Relaxed crystal structures

GaGe4As (P3m1), relaxed in r2SCAN+rVV10:
{"group": "P3m1", "cell": {"a": 3.998, "c": 9.812}, "sites": [["Ge", "1a", 0, 0, 0], ["Ga", "1a", 0, 0, 0.2494], ["As", "1b", "1/3", "2/3", 0.3357], ["Ge", "1b", "1/3", "2/3", 0.5845], ["Ge", "1c", "2/3", "1/3", 0.6665], ["Ge", "1c", "2/3", "1/3", 0.9161]]}

GeSiB23As23 (P3m1), relaxed in r2SCAN+rVV10:
{"group": "P3m1", "cell": {"a": 6.799, "c": 16.663}, "sites": [["Si", "1a", 0, 0, 0.0048], ["B", "3d", 0.4995, 0.5005, 0.0003], ["Ge", "1a", 0, 0, 0.1413], ["As", "3d", 0.4992, 0.5008, 0.1263], ["B", "1c", "2/3", "1/3", 0.1663], ["B", "3d", 0.1692, 0.8308, 0.1689], ["As", "1c", "2/3", "1/3", 0.2914], ["As", "3d", 0.169, 0.831, 0.293], ["B", "1b", "1/3", "2/3", 0.3366], ["B", "3d", 0.8334, 0.1666, 0.333], ["As", "1b", "1/3", "2/3", 0.4592], ["As", "3d", 0.8332, 0.1668, 0.4576], ["B", "1a", 0, 0, 0.4989], ["B", "3d", 0.5, 0.5, 0.4992], ["As", "1a", 0, 0, 0.6236], ["As", "3d", 0.4999, 0.5001, 0.6231], ["B", "1c", "2/3", "1/3", 0.6629], ["B", "3d", 0.1668, 0.8332, 0.6649], ["As", "1c", "2/3", "1/3", 0.7856], ["As", "3d", 0.1671, 0.8329, 0.7895], ["B", "1b", "1/3", "2/3", 0.832], ["B", "3d", 0.8315, 0.1685, 0.829], ["As", "1b", "1/3", "2/3", 0.957], ["As", "3d", 0.8226, 0.1774, 0.953]]}

BeB23As23Te (P3m1), relaxed in r2SCAN+rVV10:
{"group": "P3m1", "cell": {"a": 6.805, "c": 16.643}, "sites": [["Be", "1a", 0, 0, 0.9882], ["B", "3d", 0.5014, 0.4986, -0.0032], ["Te", "1a", 0, 0, 0.1259], ["As", "3d", 0.5004, 0.4996, 0.1233], ["B", "1c", "2/3", "1/3", 0.1671], ["B", "3d", 0.1763, 0.8237, 0.1709], ["As", "1c", "2/3", "1/3", 0.2919], ["As", "3d", 0.1686, 0.8314, 0.2944], ["B", "1b", "1/3", "2/3", 0.3373], ["B", "3d", 0.8329, 0.1671, 0.3339], ["As", "1b", "1/3", "2/3", 0.4602], ["As", "3d", 0.8332, 0.1668, 0.4587], ["B", "1a", 0, 0, 0.4999], ["B", "3d", 0.5, 0.5, 0.5001], ["As", "1a", 0, 0, 0.6247], ["As", "3d", 0.5, 0.5, 0.6243], ["B", "1c", "2/3", "1/3", 0.664], ["B", "3d", 0.1668, 0.8332, 0.6659], ["As", "1c", "2/3", "1/3", 0.787], ["As", "3d", 0.1666, 0.8334, 0.7907], ["B", "1b", "1/3", "2/3", 0.8318], ["B", "3d", 0.8308, 0.1692, 0.8303], ["As", "1b", "1/3", "2/3", 0.9569], ["As", "3d", 0.8291, 0.1709, 0.9546]]}

BeGeB22As24 (P-42m), relaxed in r2SCAN+rVV10:
{"group": "P-42m", "cell": {"a": 4.816, "c": 29.073}, "sites": [["Ge", "1a", 0, 0, 0], ["Be", "1d", 0.5, 0.5, 0], ["B", "4m", 0, 0.5, 0.091], ["B", "2g", 0, 0, 0.1731], ["B", "2h", 0.5, 0.5, 0.1727], ["B", "4m", 0, 0.5, 0.2547], ["B", "2g", 0, 0, 0.3365], ["B", "2h", 0.5, 0.5, 0.3364], ["B", "4m", 0, 0.5, 0.4182], ["B", "1c", 0, 0, 0.5], ["B", "1b", 0.5, 0.5, 0.5], ["As", "4n", 0.2678, 0.2678, 0.0504], ["As", "4n", 0.2503, 0.2503, 0.2138], ["As", "4n", 0.25, 0.25, 0.3773], ["As", "4n", 0.25, 0.25, 0.5409], ["As", "4n", 0.2499, 0.2499, 0.7044], ["As", "4n", 0.2489, 0.2489, 0.868]]}

GeSiB23As23 (Cm), relaxed in r2SCAN+rVV10:
{"group": "Cm", "cell": {"a": 13.602, "b": 20.395, "c": 4.806, "beta": 89.97}, "sites": [["Si", "2a", 0.0034, 0, 0.0032], ["B", "2a", 0.2542, 0, 0.9985], ["B", "2a", 0.5003, 0, 0.0006], ["B", "2a", 0.7461, 0, -0.0002], ["B", "4b", -0.0001, 0.1691, 0.0012], ["B", "4b", 0.2518, 0.1674, 0.001], ["B", "4b", 0.5001, 0.166, 0.0002], ["B", "4b", 0.7486, 0.1677, -0.0007], ["Ge", "2a", 0.1396, 0, 0.278], ["As", "2a", 0.3767, 0, 0.2487], ["As", "2a", 0.6232, 0, 0.2505], ["As", "2a", 0.8638, 0, 0.2682], ["As", "4b", 0.1267, 0.1676, 0.2476], ["As", "4b", 0.3757, 0.1668, 0.2509], ["As", "4b", 0.6246, 0.1666, 0.2505], ["As", "4b", 0.8734, 0.168, 0.2453], ["B", "4b", 0.129, 0.0861, 0.5014], ["B", "4b", 0.3753, 0.0835, 0.4996], ["B", "4b", 0.6245, 0.0834, 0.5001], ["B", "4b", 0.8714, 0.086, 0.4987], ["B", "4b", 0.125, 0.2503, 0.4987], ["B", "4b", 0.3752, 0.2497, 0.5006], ["As", "4b", 0.0001, 0.0912, 0.7271], ["As", "4b", 0.2518, 0.0843, 0.755], ["As", "4b", 0.4998, 0.0831, 0.7504], ["As", "4b", 0.7484, 0.0844, 0.7534], ["As", "4b", 0.0002, 0.2514, 0.7498], ["As", "4b", 0.2499, 0.2497, 0.748]]}

AlGe2Si2As (P3m1), relaxed in r2SCAN+rVV10:
{"group": "P3m1", "cell": {"a": 3.938, "c": 9.714}, "sites": [["Ge", "1a", 0, 0, 0], ["Al", "1a", 0, 0, 0.2551], ["As", "1b", "1/3", "2/3", 0.3465], ["Si", "1b", "1/3", "2/3", 0.5905], ["Ge", "1c", "2/3", "1/3", 0.6709], ["Si", "1c", "2/3", "1/3", 0.9179]]}

AlGe2Si2As (P3m1), relaxed in r2SCAN+rVV10:
{"group": "P3m1", "cell": {"a": 3.941, "c": 19.382}, "sites": [["Ge", "1a", 0, 0, 0], ["Al", "1a", 0, 0, 0.1278], ["As", "1b", "1/3", "2/3", 0.174], ["Al", "1b", "1/3", "2/3", 0.2984], ["As", "1c", "2/3", "1/3", 0.3438], ["Si", "1c", "2/3", "1/3", 0.4661], ["Ge", "1a", 0, 0, 0.5064], ["Si", "1a", 0, 0, 0.6302], ["Ge", "1b", "1/3", "2/3", 0.6709], ["Si", "1b", "1/3", "2/3", 0.7947], ["Ge", "1c", "2/3", "1/3", 0.8352], ["Si", "1c", "2/3", "1/3", 0.959]]}

AlGe2Si2As (Imm2), relaxed in r2SCAN+rVV10:
{"group": "Imm2", "cell": {"a": 3.938, "b": 35.574, "c": 5.58}, "sites": [["Al", "2a", 0, 0, 0], ["As", "2b", 0, 0.5, 0.7541], ["Al", "4d", 0, 0.4418, -0.0139], ["As", "4d", 0, 0.0569, 0.7463], ["Si", "4d", 0, 0.1138, -0.0265], ["Ge", "4d", 0, 0.3868, 0.7188], ["Si", "4d", 0, 0.3316, -0.0378], ["Ge", "4d", 0, 0.1673, 0.7102], ["Si", "4d", 0, 0.2221, -0.0363], ["Ge", "4d", 0, 0.2768, 0.7123]]}

AlGe2Si2As (Pmn21), relaxed in r2SCAN+rVV10:
{"group": "Pmn2_1", "cell": {"a": 3.939, "b": 23.706, "c": 5.578}, "sites": [["Al", "2a", 0, 0.0437, 0], ["As", "2a", 0, 0.9585, 0.7539], ["Al", "2a", 0, 0.8709, 0.9866], ["As", "2a", 0, 0.1287, 0.7471], ["Si", "2a", 0, 0.2139, 0.9742], ["Ge", "2a", 0, 0.7881, 0.7195], ["Si", "2a", 0, 0.705, 0.9626], ["Ge", "2a", 0, 0.294, 0.7106], ["Si", "2a", 0, 0.3762, 0.9638], ["Ge", "2a", 0, 0.6229, 0.7125], ["Si", "2a", 0, 0.5407, 0.9636], ["Ge", "2a", 0, 0.4585, 0.7123]]}

AlGe2Si2As (Pmn21), relaxed in r2SCAN+rVV10:
{"group": "Pmn2_1", "cell": {"a": 3.94, "b": 35.555, "c": 5.574}, "sites": [["Al", "2a", 0, 0.028, -0.0012], ["As", "2a", 0, 0.971, 0.7529], ["Al", "2a", 0, 0.9141, 0], ["As", "2a", 0, 0.0848, 0.754], ["Al", "2a", 0, 0.1431, 0.9869], ["As", "2a", 0, 0.8573, 0.7474], ["Si", "2a", 0, 0.8005, 0.9748], ["Ge", "2a", 0, 0.1983, 0.7201], ["Si", "2a", 0, 0.2536, 0.9636], ["Ge", "2a", 0, 0.7469, 0.7116], ["Si", "2a", 0, 0.6922, 0.9655], ["Ge", "2a", 0, 0.3085, 0.714], ["Si", "2a", 0, 0.3631, 0.9655], ["Ge", "2a", 0, 0.6372, 0.7141], ["Si", "2a", 0, 0.5824, 0.9657], ["Ge", "2a", 0, 0.4179, 0.7143], ["Si", "2a", 0, 0.4727, 0.9657], ["Ge", "2a", 0, 0.5275, 0.7143]]}
